Relaxed structures from a DFT study of the step O-H* + SiMe3(NMe2) → O-SiMe3* + HNMe2 on hydroxylated α-Al2O3(0001), with 15.3 bridging OH per nm²

They can include metastable forms, forms that only their symmetry keeps from distorting, and reference structures, such as a clean host or a free molecule. Many lattices were held, and may come from another functional. Learned potentials proposed many of the starting structures, and made any amorphous part.

A slab (49 Al, 3 C, 29 H, 84 O and 1 Si atoms), relaxed in r2SCAN+rVV10 with the first 35 atoms held:
166
Lattice="12.5758 0 0 -6.2879 10.891 0 0 0 20" pbc="T T F"
Al 0.001 0 4.75
Al 8.085 1.556 4.75
Al 3.594 3.112 4.75
Al -0.897 4.668 4.75
Al 7.187 6.224 4.75
Al 2.696 7.78 4.75
Al -1.796 9.335 4.75
O 11.002 0.59 4.887
O 1.299 1.069 4.887
O 3.871 1.453 4.887
O 6.511 2.146 4.887
O 9.383 2.625 4.887
O -0.621 3.009 4.887
O 2.019 3.702 4.887
O 4.892 4.181 4.887
O 7.464 4.565 4.887
O -2.472 5.258 4.887
O 0.401 5.737 4.887
O 2.972 6.121 4.887
O 5.612 6.814 4.887
O -4.091 7.293 4.887
O -1.519 7.677 4.887
O 1.121 8.369 4.887
O 3.994 8.848 4.887
O 6.565 9.233 4.887
O -3.37 9.925 4.887
O -0.498 10.404 4.887
O 2.074 10.789 4.887
Al 5.391 1.038 5.752
Al 0.899 2.594 5.752
Al 8.984 4.149 5.752
Al 4.492 5.705 5.752
Al 0.001 7.261 5.752
Al -4.491 8.817 5.752
Al 3.594 10.373 5.752
Al 2.696 0.519 6.027
Al 10.78 2.075 6.029
Al 6.289 3.631 6.029
Al 1.797 5.19 6.032
Al -2.693 6.742 6.029
Al 5.389 8.298 6.03
Al 0.899 9.854 6.029
O 4.274 0.068 7.028
O 6.788 0.56 7.026
O 9.599 0.932 7.027
O -0.214 1.623 7.026
O 2.296 2.115 7.028
O 5.105 2.487 7.028
O 7.87 3.177 7.029
O 10.383 3.671 7.025
O 0.617 4.047 7.031
O 3.376 4.738 7.032
O 5.89 5.224 7.02
O 8.703 5.598 7.026
O -1.11 6.289 7.032
O 1.399 6.785 7.032
O 4.204 7.153 7.035
O 6.972 7.845 7.026
O -3.093 8.339 7.023
O -0.28 8.712 7.028
O 2.476 9.401 7.031
O 4.991 9.893 7.023
O -4.774 10.269 7.026
Al 0 0.001 7.893
Al 8.087 1.554 7.9
Al 3.592 3.115 7.895
Al -0.895 4.667 7.905
Al 7.187 6.217 7.895
Al 2.692 7.782 7.916
Al -1.793 9.334 7.896
Al 5.388 1.039 8.355
Al 0.901 2.601 8.357
Al 8.988 4.147 8.356
Al 4.483 5.708 8.361
Al 0.001 7.262 8.364
Al -4.492 8.812 8.351
Al 3.588 10.37 8.356
O 8.359 0.122 9.209
O 11.185 0.472 9.21
O 1.105 0.966 9.215
O 3.863 1.678 9.215
O 6.697 2.032 9.213
O 9.2 2.518 9.213
O -0.622 3.224 9.205
O 2.21 3.593 9.219
O 4.717 4.073 9.202
O 7.469 4.784 9.207
O -2.277 5.138 9.212
O 0.225 5.648 9.239
O 2.956 6.347 9.237
O 5.809 6.692 9.197
O 8.304 7.183 9.207
O -1.526 7.904 9.201
O 1.306 8.252 9.234
O 3.803 8.742 9.207
O 6.562 9.451 9.199
O -3.19 9.816 9.206
O -0.688 10.304 9.207
Al 2.685 0.517 10.118
Al 10.786 2.07 10.131
Al 6.299 3.626 10.129
Al -2.688 6.736 10.126
Al 5.395 8.284 10.114
Al 0.9 9.854 10.135
Al 1.814 5.208 10.185
Al 3.593 3.136 10.447
Al 8.068 1.573 10.468
Al -0.897 4.678 10.473
Al 7.173 6.238 10.461
Al 2.68 7.794 10.506
Al -1.826 9.366 10.458
Al 6.25 10.874 10.458
O 4.261 7.307 11.246
O 9.612 1.101 11.311
O 5.115 2.644 11.309
O 0.648 4.317 11.324
O 8.715 5.761 11.306
O -2.947 8.228 11.347
O -0.285 8.89 11.286
O 5.132 9.754 11.344
O -4.768 10.447 11.297
O 4.048 0.006 11.363
O 6.938 0.445 11.352
H 4.807 0.617 11.389
O -0.431 1.496 11.384
H 0.407 1.976 11.378
O 2.402 2.05 11.367
O 7.666 3.095 11.372
O -2.014 3.545 11.36
H 8.418 3.713 11.393
O 3.208 4.643 11.356
O 6.05 5.105 11.354
H 3.951 5.27 11.382
O -1.319 6.214 11.358
H -0.587 6.853 11.357
O 6.776 7.761 11.361
H 7.54 8.363 11.379
O 2.278 9.331 11.379
H 3.034 9.945 11.397
O 1.639 6.694 11.542
H 1.066 3.53 11.681
H 7.319 0.155 12.185
H 9.773 1.36 12.218
H 2.795 1.743 12.191
H 5.27 2.924 12.212
H -1.62 3.278 12.195
H 6.46 4.814 12.174
H 8.888 6.012 12.213
H 4.467 7.428 12.17
H -2.562 7.95 12.182
H -0.138 9.107 12.207
H 5.504 9.453 12.177
H -4.58 10.615 12.219
Si 1.645 6.602 13.198
H -0.604 7.651 13.647
H 1.903 4.164 13.666
H 0.199 4.65 13.795
H 4.098 6.391 13.772
H 3.585 8.11 13.758
H 0.717 8.848 13.845
C 1.227 4.958 13.992
C 3.281 7.085 13.999
C 0.425 7.801 13.986
H 1.346 5.085 15.075
H 3.132 7.05 15.084
H 0.434 7.62 15.067

A slab (49 Al, 3 C, 29 H, 84 O and 1 Si atoms), relaxed in rev-vdW-DF2 with the first 35 atoms held:
166
Lattice="12.5758 0 0 -6.2879 10.891 0 0 0 20" pbc="T T F"
Al 0.001 0 4.75
Al 8.085 1.556 4.75
Al 3.594 3.112 4.75
Al -0.897 4.668 4.75
Al 7.187 6.224 4.75
Al 2.696 7.78 4.75
Al -1.796 9.335 4.75
O 11.002 0.59 4.887
O 1.299 1.069 4.887
O 3.871 1.453 4.887
O 6.511 2.146 4.887
O 9.383 2.625 4.887
O -0.621 3.009 4.887
O 2.019 3.702 4.887
O 4.892 4.181 4.887
O 7.464 4.565 4.887
O -2.472 5.258 4.887
O 0.401 5.737 4.887
O 2.972 6.121 4.887
O 5.612 6.814 4.887
O -4.091 7.293 4.887
O -1.519 7.677 4.887
O 1.121 8.369 4.887
O 3.994 8.848 4.887
O 6.565 9.233 4.887
O -3.37 9.925 4.887
O -0.498 10.404 4.887
O 2.074 10.789 4.887
Al 5.391 1.038 5.752
Al 0.899 2.594 5.752
Al 8.984 4.149 5.752
Al 4.492 5.705 5.752
Al 0.001 7.261 5.752
Al -4.491 8.817 5.752
Al 3.594 10.373 5.752
Al 2.695 0.519 6.049
Al 10.78 2.075 6.051
Al 6.289 3.631 6.05
Al 1.796 5.19 6.054
Al -2.693 6.742 6.05
Al 5.39 8.298 6.052
Al 0.9 9.854 6.051
O 6.788 0.558 7.047
O 9.601 0.933 7.049
O -0.217 1.624 7.049
O 5.106 2.488 7.05
O 10.384 3.668 7.047
O 5.89 5.222 7.042
O 8.705 5.599 7.047
O 6.97 7.845 7.048
O -3.092 8.337 7.044
O -0.278 8.714 7.049
O 4.992 9.891 7.046
O -4.773 10.27 7.048
O 4.272 0.069 7.05
O 2.296 2.113 7.05
O 7.868 3.177 7.051
O 0.619 4.048 7.053
O 3.373 4.739 7.054
O -1.113 6.29 7.053
O 1.4 6.782 7.053
O 4.207 7.155 7.057
O 2.474 9.402 7.052
Al 0 0.001 7.924
Al 8.087 1.553 7.93
Al 3.591 3.116 7.925
Al -0.894 4.668 7.936
Al 7.188 6.216 7.925
Al 2.692 7.782 7.947
Al -1.793 9.334 7.926
Al 5.387 1.04 8.387
Al 0.9 2.601 8.39
Al 8.989 4.146 8.388
Al 4.483 5.708 8.393
Al 0.001 7.263 8.397
Al -4.492 8.811 8.383
Al 3.587 10.369 8.388
O 4.72 4.072 9.243
O 5.81 6.693 9.239
O 8.307 7.182 9.25
O -1.528 7.904 9.244
O 3.806 8.742 9.25
O 6.56 9.449 9.243
O -3.192 9.818 9.25
O 8.358 0.121 9.252
O 11.184 0.473 9.255
O 1.105 0.965 9.261
O 3.86 1.678 9.26
O 6.696 2.034 9.257
O 9.203 2.517 9.258
O -0.622 3.222 9.25
O 2.208 3.598 9.263
O 7.469 4.783 9.25
O -2.276 5.139 9.255
O 0.229 5.648 9.281
O 2.955 6.348 9.279
O 1.306 8.255 9.277
O -0.687 10.304 9.251
Al 2.684 0.517 10.171
Al 10.787 2.07 10.187
Al 6.301 3.626 10.182
Al 1.814 5.213 10.244
Al -2.685 6.735 10.178
Al 5.394 8.28 10.166
Al 0.9 9.855 10.187
Al 8.066 1.573 10.528
Al 3.593 3.141 10.503
Al -0.892 4.678 10.533
Al 7.174 6.238 10.521
Al -1.828 9.368 10.518
Al 6.245 10.869 10.518
Al 2.678 7.798 10.566
O 4.264 7.287 11.309
O 4.05 0.017 11.433
O 6.924 0.446 11.421
O 9.614 1.083 11.378
O 2.379 2.061 11.436
O 5.115 2.628 11.376
O 7.673 3.102 11.443
O -2.021 3.546 11.432
O 0.655 4.311 11.401
O 3.219 4.654 11.423
O 6.04 5.105 11.422
H 3.97 5.29 11.443
O 8.721 5.742 11.371
O -1.311 6.222 11.425
H -0.571 6.872 11.42
O 6.784 7.767 11.43
O -2.959 8.229 11.416
H 7.559 8.375 11.446
O -0.282 8.874 11.35
O 2.283 9.34 11.449
O 5.117 9.75 11.413
O -4.765 10.432 11.362
H 4.817 0.636 11.46
O -0.43 1.493 11.462
H 0.428 1.96 11.474
H 8.434 3.729 11.462
H 3.048 9.962 11.466
O 1.625 6.7 11.611
H 1.088 3.49 11.69
H 6.461 4.806 12.247
H 4.467 7.434 12.242
H 5.505 9.442 12.249
H 7.321 0.148 12.257
H 9.776 1.356 12.293
H 2.775 1.755 12.271
H 5.27 2.922 12.286
H -1.61 3.273 12.269
H 8.894 6.006 12.286
H -2.562 7.943 12.255
H -0.136 9.104 12.279
H -4.576 10.611 12.294
Si 1.643 6.6 13.283
H 1.946 4.153 13.742
H -0.637 7.615 13.742
H 3.575 8.152 13.826
H 0.223 4.614 13.889
H 4.113 6.425 13.866
H 0.672 8.846 13.942
C 1.256 4.939 14.081
C 3.283 7.119 14.083
C 0.397 7.785 14.081
H 1.382 5.066 15.172
H 3.131 7.097 15.176
H 0.414 7.602 15.17

A slab (49 Al, 3 C, 29 H, 84 O and 1 Si atoms), relaxed in PBEsol with the first 35 atoms held:
166
Lattice="12.5758 0 0 -6.2879 10.891 0 0 0 20" pbc="T T F"
Al 0.001 0 4.75
Al 8.085 1.556 4.75
Al 3.594 3.112 4.75
Al -0.897 4.668 4.75
Al 7.187 6.224 4.75
Al 2.696 7.78 4.75
Al -1.796 9.335 4.75
O 11.002 0.59 4.887
O 1.299 1.069 4.887
O 3.871 1.453 4.887
O 6.511 2.146 4.887
O 9.383 2.625 4.887
O -0.621 3.009 4.887
O 2.019 3.702 4.887
O 4.892 4.181 4.887
O 7.464 4.565 4.887
O -2.472 5.258 4.887
O 0.401 5.737 4.887
O 2.972 6.121 4.887
O 5.612 6.814 4.887
O -4.091 7.293 4.887
O -1.519 7.677 4.887
O 1.121 8.369 4.887
O 3.994 8.848 4.887
O 6.565 9.233 4.887
O -3.37 9.925 4.887
O -0.498 10.404 4.887
O 2.074 10.789 4.887
Al 5.391 1.038 5.752
Al 0.899 2.594 5.752
Al 8.984 4.149 5.752
Al 4.492 5.705 5.752
Al 0.001 7.261 5.752
Al -4.491 8.817 5.752
Al 3.594 10.373 5.752
Al 2.695 0.519 6.041
Al 10.78 2.075 6.042
Al 6.289 3.631 6.042
Al 1.796 5.19 6.045
Al -2.693 6.742 6.042
Al 5.39 8.297 6.043
Al 0.899 9.854 6.043
O 4.272 0.07 7.041
O 6.786 0.558 7.038
O 9.601 0.932 7.039
O -0.216 1.625 7.038
O 2.295 2.113 7.04
O 5.106 2.487 7.04
O 7.869 3.178 7.04
O 10.383 3.668 7.038
O 0.619 4.047 7.043
O 3.374 4.74 7.044
O 5.889 5.222 7.032
O 8.706 5.598 7.038
O -1.112 6.291 7.044
O 1.398 6.783 7.043
O 4.207 7.153 7.047
O 6.97 7.845 7.038
O -3.094 8.337 7.035
O -0.278 8.713 7.039
O 2.476 9.403 7.042
O 4.99 9.891 7.036
O -4.772 10.269 7.038
Al 0 0.001 7.909
Al 8.087 1.553 7.916
Al 3.591 3.116 7.909
Al -0.894 4.668 7.923
Al 7.188 6.215 7.91
Al 2.692 7.782 7.931
Al -1.793 9.333 7.912
Al 5.387 1.039 8.371
Al 0.901 2.602 8.374
Al 8.99 4.146 8.373
Al 4.482 5.708 8.377
Al 0.001 7.263 8.381
Al -4.493 8.81 8.367
Al 3.587 10.369 8.372
O 8.359 0.122 9.231
O 11.184 0.47 9.236
O 1.102 0.965 9.239
O 3.86 1.68 9.239
O 6.697 2.032 9.237
O 9.202 2.517 9.238
O -0.62 3.224 9.229
O 2.208 3.598 9.244
O 4.719 4.072 9.222
O 7.47 4.783 9.229
O -2.275 5.136 9.238
O 5.81 6.69 9.222
O 8.305 7.181 9.229
O -1.528 7.906 9.223
O 3.805 8.741 9.231
O 6.561 9.449 9.222
O -3.191 9.815 9.23
O -0.691 10.304 9.233
O 0.227 5.648 9.263
O 2.955 6.35 9.258
O 1.308 8.256 9.254
Al 2.681 0.517 10.14
Al -2.685 6.735 10.149
Al 5.396 8.279 10.143
Al 10.789 2.07 10.158
Al 6.3 3.625 10.153
Al 1.814 5.216 10.225
Al 0.898 9.856 10.161
Al 8.068 1.573 10.502
Al 3.592 3.143 10.475
Al -0.89 4.677 10.51
Al 7.173 6.235 10.495
Al 2.682 7.802 10.536
Al -1.831 9.371 10.496
Al 6.243 10.866 10.493
O 9.616 1.083 11.348
O 5.112 2.625 11.345
O 8.721 5.74 11.34
O 4.263 7.285 11.281
O -0.284 8.872 11.317
O -4.764 10.431 11.328
O 4.041 0.024 11.401
O 6.929 0.442 11.391
H 4.81 0.648 11.421
O -0.428 1.493 11.431
H 0.44 1.949 11.426
O 2.37 2.065 11.4
O 7.673 3.104 11.411
O -2.011 3.537 11.408
H 8.436 3.734 11.416
O 0.657 4.31 11.38
O 3.22 4.656 11.391
O 6.051 5.094 11.4
H 3.969 5.3 11.402
O -1.313 6.224 11.396
H -0.573 6.877 11.375
O 6.785 7.767 11.4
O -2.955 8.223 11.39
H 7.566 8.373 11.402
O 2.283 9.345 11.418
O 5.126 9.741 11.39
H 3.048 9.972 11.425
H 1.103 3.476 11.625
O 1.629 6.703 11.576
H 7.353 0.115 12.203
H 2.778 1.742 12.223
H 5.265 2.952 12.244
H -1.554 3.234 12.212
H 6.521 4.762 12.185
H 8.895 6.029 12.247
H 4.439 7.441 12.22
H -2.516 7.906 12.199
H 5.555 9.4 12.194
H 9.775 1.389 12.253
H -0.115 9.06 12.253
H -4.563 10.614 12.255
Si 1.658 6.622 13.245
H 1.97 4.191 13.702
H -0.616 7.64 13.688
H 4.126 6.456 13.819
H 3.581 8.186 13.757
H 0.246 4.645 13.857
H 0.699 8.875 13.874
C 1.278 4.974 14.049
C 3.295 7.153 14.027
C 0.419 7.816 14.026
H 1.409 5.103 15.14
H 3.145 7.144 15.122
H 0.434 7.646 15.117
